Relaxed surfaces of SrSc4Pd5 (P4/mmm)

Miller indices refer to the conventional cell with roughly a = 3.4 Å, c = 17.1 Å. A slab's termination, or an adsorbate's site, needn't be the most stable one. Unless it was free, the lattice is the bulk crystal's, which may come from another functional.

A (001) slab (10 Pd, 8 Sc and 2 Sr atoms), relaxed in r2SCAN:
20
Lattice="4.7369 0 0 0 4.7369 0 0 0 32.5157" pbc="T T F"
Sr 0 0 7.963
Pd 2.368 0 10.013
Pd 0 2.368 10.013
Sc 2.368 2.368 11.312
Sc 0 0 11.457
Pd 2.368 0 13.092
Pd 0 2.368 13.092
Sc 2.368 2.368 14.62
Sc 0 0 14.663
Pd 2.368 0 16.258
Pd 0 2.368 16.258
Sc 0 0 17.896
Sc 2.368 2.368 17.853
Pd 2.368 0 19.423
Pd 0 2.368 19.423
Sc 2.368 2.368 21.059
Sc 0 0 21.203
Pd 2.368 0 22.503
Pd 0 2.368 22.503
Sr 2.368 2.368 24.553

A (001) slab (5 Pd, 4 Sc and 1 Sr atoms), relaxed in r2SCAN with the first 4 atoms held:
10
Lattice="3.3495 0 0 0 3.3495 0 0 0 30.214" pbc="T T F"
Pd 1.675 1.675 13.099
Sc 0 0 14.647
Pd 1.675 1.675 16.258
Sc 0 0 17.869
Sr 0 0 7.824
Pd 1.675 1.675 9.951
Sc 0 0 11.389
Pd 1.675 1.675 19.447
Sc 0 0 21.145
Pd 1.675 1.675 22.466
